Relaxed structures: Fm-3m RbF(100) on P21/c Ba2Bi2O5(100)

6 cells of RbF(100) on 2 of Ba2Bi2O5(100), with [011] along [010]; the film is strained by +2.4% and −4.6% in the plane and +0.6% along its normal. The learned potential PET-MAD placed the film on the substrate, for up to three pairs of terminations. DFT then relaxed up to 6 Å on each side of the interface, with the rest of the substrate held and the rest of the film rigid, and the same atoms of each slab alone.

The interface (24 Ba, 24 Bi, 42 F, 60 O and 42 Rb atoms), relaxed in r2SCAN+rVV10:
192
Lattice="0 7.5427 0 -12.1399 0 0 0 0 53.76" pbc="T T F"
O -10.336 7.068 6.656
O -4.266 7.068 6.656
Bi -8.313 6.725 7.06
Bi -2.243 6.725 7.06
Bi -11.16 4.936 7.21
Bi -5.09 4.936 7.21
O -9.311 5.273 8.324
O -3.241 5.273 8.324
O -8.255 0.668 8.477
O -2.185 0.668 8.477
O -11.282 3.203 8.49
O -5.212 3.203 8.49
O -6.393 5.824 8.573
O -0.323 5.824 8.573
Ba -11.044 0.698 8.847
Ba -4.974 0.698 8.847
Ba -7.888 3.17 8.983
Ba -1.819 3.17 8.983
Ba -10.939 4.37 10.833
Ba -4.869 4.37 10.833
Ba -7.891 6.971 10.799
Ba -1.821 6.971 10.799
O -6.407 1.786 11.213
O -0.337 1.786 11.213
O -10.719 6.91 11.204
O -4.649 6.91 11.204
O -9.427 2.034 11.252
O -3.357 2.034 11.252
O -7.741 4.449 11.258
O -1.671 4.449 11.258
Bi -10.626 0.923 12.566
Bi -4.556 0.923 12.566
Bi -7.591 2.849 12.566
Bi -1.521 2.849 12.566
O -8.772 0 13.483
O -2.702 0 13.483
O -11.807 3.771 13.483
O -5.737 3.771 13.483
Bi -9.954 4.694 14.399
Bi -3.883 4.694 14.399
Bi -6.918 6.62 14.399
Bi -0.848 6.62 14.399
O -6.802 0.665 15.722
O -0.732 0.665 15.722
O -9.837 3.107 15.722
O -3.767 3.107 15.722
O -8.121 5.541 15.741
O -2.051 5.541 15.741
O -11.156 5.773 15.741
O -5.086 5.773 15.741
Ba -9.644 0.582 16.127
Ba -3.574 0.582 16.127
Ba -6.609 3.19 16.127
Ba -0.539 3.19 16.127
Ba -9.585 4.353 18.052
Ba -3.514 4.353 18.052
Ba -6.55 6.961 18.052
Ba -0.48 6.961 18.052
O -11.107 1.77 18.439
O -5.037 1.77 18.439
O -8.072 2.001 18.439
O -2.002 2.001 18.439
O -6.356 4.436 18.457
O -0.286 4.436 18.457
O -9.391 6.878 18.457
O -3.321 6.878 18.457
Bi -9.275 0.923 19.78
Bi -3.205 0.923 19.78
Bi -6.24 2.849 19.78
Bi -0.17 2.849 19.78
O -7.421 0 20.697
O -1.351 0 20.697
O -10.456 3.771 20.697
O -4.386 3.771 20.697
Bi -8.602 4.694 21.614
Bi -2.532 4.694 21.614
Bi -11.637 6.62 21.614
Bi -5.567 6.62 21.614
O -11.5 0.679 22.913
O -5.396 0.683 22.9
O -9.81 5.804 22.921
O -3.731 5.785 22.945
O -8.53 3.139 22.959
O -2.417 3.135 22.96
O -6.753 5.562 22.965
O -0.683 5.566 22.97
Ba -8.283 0.603 23.329
Ba -2.228 0.595 23.326
Ba -11.341 3.203 23.348
Ba -5.245 3.197 23.43
Ba -11.328 6.934 25.171
Ba -5.258 7.026 25.21
Ba -8.143 4.447 25.296
Ba -2.151 4.462 25.311
O -6.811 2.003 25.469
O -0.671 2.076 25.618
O -10.933 4.449 25.665
O -7.968 6.929 25.66
O -1.861 6.964 25.688
O -9.909 1.501 25.806
O -3.789 1.64 25.762
O -4.957 4.535 25.765
Bi -8.048 1.143 26.893
Bi -2.04 1.18 26.91
Bi -10.89 2.951 27.051
Bi -4.849 3.078 27.216
O -8.841 3.26 27.523
O -2.832 3.405 27.596
F -5.179 4.443 29.368
Rb -3.04 6.26 29.924
F -5.096 0.736 30.098
Rb -7.313 2.703 30.124
Rb -7.172 6.371 30.073
F -9.177 0.711 30.24
F -1.055 0.703 30.247
Rb -11.18 6.384 30.237
Rb -2.985 2.627 30.313
F -0.984 4.509 30.434
Rb -11.154 2.618 30.519
F -9.21 4.589 30.531
Rb -5.112 0.7 32.927
F -3.145 6.316 32.896
Rb -9.12 0.676 33.038
Rb -1.116 0.664 33.039
F -7.12 2.602 32.986
F -7.087 6.339 32.959
F -3.112 2.609 33.082
Rb -5.125 4.463 33.057
Rb -1.065 4.499 33.114
F -11.187 6.393 33.051
F -11.192 2.547 33.16
Rb -9.159 4.494 33.152
F -9.162 0.691 35.859
F -5.115 0.691 35.859
F -1.069 0.691 35.859
Rb -11.185 2.576 35.859
Rb -7.139 2.576 35.859
Rb -3.092 2.576 35.859
F -9.162 4.462 35.859
F -5.115 4.462 35.859
F -1.069 4.462 35.859
Rb -11.185 6.348 35.859
Rb -7.139 6.348 35.859
Rb -3.092 6.348 35.859
Rb -9.162 0.691 38.67
Rb -5.115 0.691 38.67
Rb -1.069 0.691 38.67
F -11.185 2.576 38.67
F -7.139 2.576 38.67
F -3.092 2.576 38.67
Rb -9.162 4.462 38.67
Rb -5.115 4.462 38.67
Rb -1.069 4.462 38.67
F -11.185 6.348 38.67
F -7.139 6.348 38.67
F -3.092 6.348 38.67
F -9.162 0.691 41.481
F -5.115 0.691 41.481
F -1.069 0.691 41.481
Rb -11.185 2.576 41.481
Rb -7.139 2.576 41.481
Rb -3.092 2.576 41.481
F -9.162 4.462 41.481
F -5.115 4.462 41.481
F -1.069 4.462 41.481
Rb -11.185 6.348 41.481
Rb -7.139 6.348 41.481
Rb -3.092 6.348 41.481
Rb -9.155 0.7 44.287
Rb -5.108 0.7 44.287
Rb -1.061 0.7 44.287
F -11.182 2.585 44.32
F -7.136 2.585 44.32
F -3.089 2.585 44.32
Rb -9.155 4.471 44.287
Rb -5.108 4.471 44.287
Rb -1.061 4.471 44.287
F -11.182 6.356 44.32
F -7.136 6.356 44.32
F -3.089 6.356 44.32
F -9.163 0.692 47.049
F -5.117 0.692 47.049
F -1.07 0.692 47.049
F -9.163 4.463 47.049
F -5.117 4.463 47.049
F -1.07 4.463 47.049
Rb -11.186 2.578 47.108
Rb -7.139 2.578 47.108
Rb -3.093 2.578 47.108
Rb -11.186 6.349 47.108
Rb -7.139 6.349 47.108
Rb -3.093 6.349 47.108

The strained slab of Fm-3m RbF(100) alone (42 F and 42 Rb atoms), relaxed in r2SCAN+rVV10:
84
Lattice="0 7.5427 0 -12.1399 0 0 0 0 30.24" pbc="T T F"
F -9.156 0.674 6.741
F -5.109 0.674 6.741
F -1.063 0.674 6.741
Rb -11.179 2.56 6.681
Rb -7.132 2.56 6.681
Rb -3.086 2.56 6.681
F -9.156 4.446 6.741
F -5.109 4.446 6.741
F -1.063 4.446 6.741
Rb -11.179 6.331 6.681
Rb -7.132 6.331 6.681
Rb -3.086 6.331 6.681
Rb -9.155 0.673 9.506
Rb -5.109 0.673 9.506
Rb -1.062 0.673 9.506
F -11.179 2.561 9.475
F -7.133 2.561 9.475
F -3.086 2.561 9.475
Rb -9.155 4.445 9.506
Rb -5.109 4.445 9.506
Rb -1.062 4.445 9.506
F -11.179 6.332 9.475
F -7.133 6.332 9.475
F -3.086 6.332 9.475
F -9.155 0.672 12.31
F -5.108 0.672 12.31
F -1.062 0.672 12.31
Rb -11.178 2.558 12.31
Rb -7.132 2.558 12.31
Rb -3.085 2.558 12.31
F -9.155 4.444 12.31
F -5.108 4.444 12.31
F -1.062 4.444 12.31
Rb -11.178 6.329 12.31
Rb -7.132 6.329 12.31
Rb -3.085 6.329 12.31
Rb -9.155 0.672 15.121
Rb -5.108 0.672 15.121
Rb -1.062 0.672 15.121
F -11.178 2.558 15.121
F -7.132 2.558 15.121
F -3.085 2.558 15.121
Rb -9.155 4.444 15.121
Rb -5.108 4.444 15.121
Rb -1.062 4.444 15.121
F -11.178 6.329 15.121
F -7.132 6.329 15.121
F -3.085 6.329 15.121
F -9.155 0.672 17.932
F -5.108 0.672 17.932
F -1.062 0.672 17.932
Rb -11.178 2.558 17.932
Rb -7.132 2.558 17.932
Rb -3.085 2.558 17.932
F -9.155 4.444 17.932
F -5.108 4.444 17.932
F -1.062 4.444 17.932
Rb -11.178 6.329 17.932
Rb -7.132 6.329 17.932
Rb -3.085 6.329 17.932
Rb -9.147 0.681 20.738
Rb -5.101 0.681 20.738
Rb -1.054 0.681 20.738
Rb -9.147 4.452 20.738
Rb -5.101 4.452 20.738
Rb -1.054 4.452 20.738
F -11.175 2.566 20.771
F -7.129 2.566 20.771
F -3.082 2.566 20.771
F -11.175 6.338 20.771
F -7.129 6.338 20.771
F -3.082 6.338 20.771
F -9.156 0.673 23.5
F -5.109 0.673 23.5
F -1.063 0.673 23.5
F -9.156 4.445 23.5
F -5.109 4.445 23.5
F -1.063 4.445 23.5
Rb -11.179 2.56 23.559
Rb -7.132 2.56 23.559
Rb -3.086 2.56 23.559
Rb -11.179 6.331 23.559
Rb -7.132 6.331 23.559
Rb -3.086 6.331 23.559
